Relaxed surfaces of Mg3RuO6 (R-3)

Miller indices refer to the conventional cell with roughly a = 8.7 Å, c = 10.2 Å. A slab's termination, or an adsorbate's site, needn't be the most stable one. Unless it was free, the lattice is the bulk crystal's, which may come from another functional.

A (01-12) slab with O2H added as an adsorbate (HMg36O74Ru12, net moment 23 μB), relaxed in r2SCAN with the first 58 atoms held:
123
Lattice="5.9795 8.556 0 -5.9795 8.556 0 0 0 26.9895" pbc="T T F"
O -0.633 5.052 6.136
O -0.633 13.608 6.136
Mg 0.932 6.015 6.371
Mg 0.932 14.571 6.371
O 0.042 7.6 6.996
O 0.042 16.156 6.996
O -2.889 11.792 7.088
O 3.09 11.792 7.088
Mg -0.733 3.533 7.309
Mg -1.656 6.356 7.251
Mg 4.324 6.356 7.251
Mg -0.733 12.089 7.309
O -3.581 5.922 7.521
O 2.399 5.922 7.521
O -0.793 1.582 7.628
O -0.793 10.138 7.628
Mg -2.77 9.923 8.026
Mg 3.209 9.923 8.026
O -2.116 8.005 8.344
O 3.863 8.005 8.344
Ru -0.271 8.601 8.532
Ru 5.709 8.601 8.532
O 0.871 3.722 8.552
Ru 2.692 4.251 8.581
O 0.871 12.278 8.552
Ru 2.692 12.807 8.581
O -1.525 4.917 8.708
O -4.447 9.202 8.734
O 1.532 9.202 8.734
O -1.525 13.473 8.708
Mg -3.714 7.258 9.366
Mg 2.266 7.258 9.366
O -2.829 11.243 9.544
O 3.15 11.243 9.544
O 0.241 7.05 9.65
O 0.241 15.606 9.65
Mg 0.041 5.066 9.942
Mg 0.041 13.622 9.942
Mg 1.139 2.108 10.135
Mg 1.139 10.664 10.135
O 2.22 5.219 10.179
O -0.637 9.449 10.248
O 5.343 9.449 10.248
O 2.22 13.775 10.179
O -0.072 3.385 11.117
O -0.072 11.941 11.117
O -2.929 7.615 11.186
O 3.051 7.615 11.186
Mg -1.848 10.726 11.23
Mg 4.131 10.726 11.23
Mg -0.75 7.768 11.424
Mg 5.23 7.768 11.424
O -0.95 5.784 11.715
O -0.95 14.34 11.715
O -3.86 10.147 11.821
O 2.12 10.147 11.821
Mg -2.975 5.598 11.999
Mg 3.004 5.598 11.999
O -2.212 3.666 12.614
O -2.223 12.217 12.626
Ru -0.413 4.305 12.763
O -5.236 7.899 12.833
O 0.745 7.912 12.827
Ru -3.415 8.557 12.772
Ru 2.563 8.558 12.767
O -1.633 9.218 12.825
O 4.353 9.23 12.79
Ru -0.408 12.825 12.753
O 1.398 13.423 12.947
O 1.386 4.909 12.98
Mg -3.864 11.515 13.56
Mg 2.134 11.517 13.564
O -2.955 6.973 13.71
O 3.043 6.958 13.673
O 0.097 2.808 13.838
O 0.115 11.311 13.841
Mg -0.099 0.837 14.057
Mg -0.105 9.344 14.135
Mg 1.047 14.881 14.315
O -0.741 5.234 14.44
Mg 1.002 6.404 14.378
O -3.958 9.539 14.411
O 2.092 9.502 14.4
O -0.687 13.716 14.458
Mg 3.893 6.198 15.277
O -0.441 16.185 15.336
Mg -2.052 6.404 15.403
O -0.315 7.713 15.441
O -3.092 11.998 15.427
O 2.93 11.964 15.404
Mg -0.876 3.524 15.54
Mg -0.809 12.019 15.554
O -1.056 1.518 15.876
O -3.943 5.963 16.011
O -1.17 10.116 15.976
O 2.091 6.104 16.05
Mg 2.923 9.987 16.131
Mg -3.194 9.88 16.182
O 0.702 3.855 16.804
Ru 5.444 8.506 16.896
O 0.695 12.27 16.877
O -1.722 5.002 17.007
O -1.756 13.468 17.011
Ru 2.488 4.136 17.137
O -2.448 8.112 17.072
Ru -0.647 8.611 17.053
Ru 2.493 12.752 17.104
O 1.303 9.269 17.175
O -4.904 9.179 17.299
O 3.736 8.424 17.487
Mg -4.042 7.136 17.628
Mg 2.028 7.284 17.633
Mg -0.05 5.334 17.892
H 1.311 9.937 17.882
O 3.043 11.318 17.93
O -3.063 11.245 17.951
Mg -0.092 13.688 18.002
O -0.033 15.606 18.002
O 0.051 7.231 18.141
O 1.962 5.329 18.448
O 1.909 13.843 18.489
O -0.864 9.787 18.801
O -0.172 10.824 18.985

A (01-12) slab with O2H added as an adsorbate (HMg36O74Ru12, net moment 23 μB), relaxed in r2SCAN with the first 58 atoms held:
123
Lattice="5.9795 8.556 0 -5.9795 8.556 0 0 0 26.9895" pbc="T T F"
O -0.633 5.052 6.136
O -0.633 13.608 6.136
Mg 0.932 6.015 6.371
Mg 0.932 14.571 6.371
O 0.042 7.6 6.996
O 0.042 16.156 6.996
O -2.889 11.792 7.088
O 3.09 11.792 7.088
Mg -0.733 3.533 7.309
Mg -1.656 6.356 7.251
Mg 4.324 6.356 7.251
Mg -0.733 12.089 7.309
O -3.581 5.922 7.521
O 2.399 5.922 7.521
O -0.793 1.582 7.628
O -0.793 10.138 7.628
Mg -2.77 9.923 8.026
Mg 3.209 9.923 8.026
O -2.116 8.005 8.344
O 3.863 8.005 8.344
Ru -0.271 8.601 8.532
Ru 5.709 8.601 8.532
O 0.871 3.722 8.552
Ru 2.692 4.251 8.581
O 0.871 12.278 8.552
Ru 2.692 12.807 8.581
O -1.525 4.917 8.708
O -4.447 9.202 8.734
O 1.532 9.202 8.734
O -1.525 13.473 8.708
Mg -3.714 7.258 9.366
Mg 2.266 7.258 9.366
O -2.829 11.243 9.544
O 3.15 11.243 9.544
O 0.241 7.05 9.65
O 0.241 15.606 9.65
Mg 0.041 5.066 9.942
Mg 0.041 13.622 9.942
Mg 1.139 2.108 10.135
Mg 1.139 10.664 10.135
O 2.22 5.219 10.179
O -0.637 9.449 10.248
O 5.343 9.449 10.248
O 2.22 13.775 10.179
O -0.072 3.385 11.117
O -0.072 11.941 11.117
O -2.929 7.615 11.186
O 3.051 7.615 11.186
Mg -1.848 10.726 11.23
Mg 4.131 10.726 11.23
Mg -0.75 7.768 11.424
Mg 5.23 7.768 11.424
O -0.95 5.784 11.715
O -0.95 14.34 11.715
O -3.86 10.147 11.821
O 2.12 10.147 11.821
Mg -2.975 5.598 11.999
Mg 3.004 5.598 11.999
O -2.205 3.665 12.625
O -2.218 12.216 12.627
Ru -0.401 4.298 12.755
O -5.24 7.908 12.847
Ru -3.413 8.557 12.773
Ru 2.56 8.565 12.775
O -1.638 9.229 12.821
O 4.353 9.224 12.787
Ru -0.403 12.828 12.754
O 0.721 7.916 12.883
O 1.39 4.908 12.967
O 1.402 13.425 12.961
Mg -3.853 11.512 13.557
Mg 2.141 11.531 13.585
O -2.95 6.947 13.664
O 3.031 6.961 13.677
O 0.12 2.792 13.824
O 0.115 11.322 13.857
Mg -0.103 0.829 14.062
Mg -0.148 9.353 14.16
Mg 1.041 14.907 14.325
Mg 0.999 6.405 14.369
O -3.925 9.52 14.438
O 2.108 9.531 14.389
O -0.688 13.741 14.443
O -0.696 5.209 14.458
Mg 3.886 6.201 15.28
Mg -2.056 6.322 15.309
O -3.141 12.046 15.422
O 2.984 12.003 15.431
O -0.47 16.184 15.374
Mg -0.814 3.493 15.531
O -0.553 7.71 15.529
Mg -0.817 12.07 15.565
O 4.906 10.076 15.851
O -3.908 6.106 16.029
O -1.152 10.165 16.007
O 2.073 6.143 16.06
Mg 2.918 10.028 16.149
Mg -3.183 9.993 16.206
O 0.761 12.388 16.818
O 0.643 3.879 16.878
Ru 5.433 8.541 16.914
O -1.77 5.123 17.047
O 1.32 9.192 16.984
O -1.726 13.49 16.992
Ru 2.462 4.21 17.136
Ru -0.425 8.739 17.098
Ru 2.53 12.785 17.141
O -4.935 9.253 17.288
O -2.47 8.43 17.587
O 3.744 8.506 17.553
Mg -4.039 7.179 17.659
Mg 2.071 7.33 17.655
Mg -0.051 5.423 17.892
O -3.055 11.311 17.946
O 3.1 11.385 17.964
Mg -0.086 13.766 17.976
O -0.022 15.675 18.052
O 0.102 7.307 18.213
H -2.514 8.901 18.441
O 1.973 5.393 18.455
O 1.9 13.879 18.518
O -0.553 9.981 18.859
O -1.439 9.784 19.724
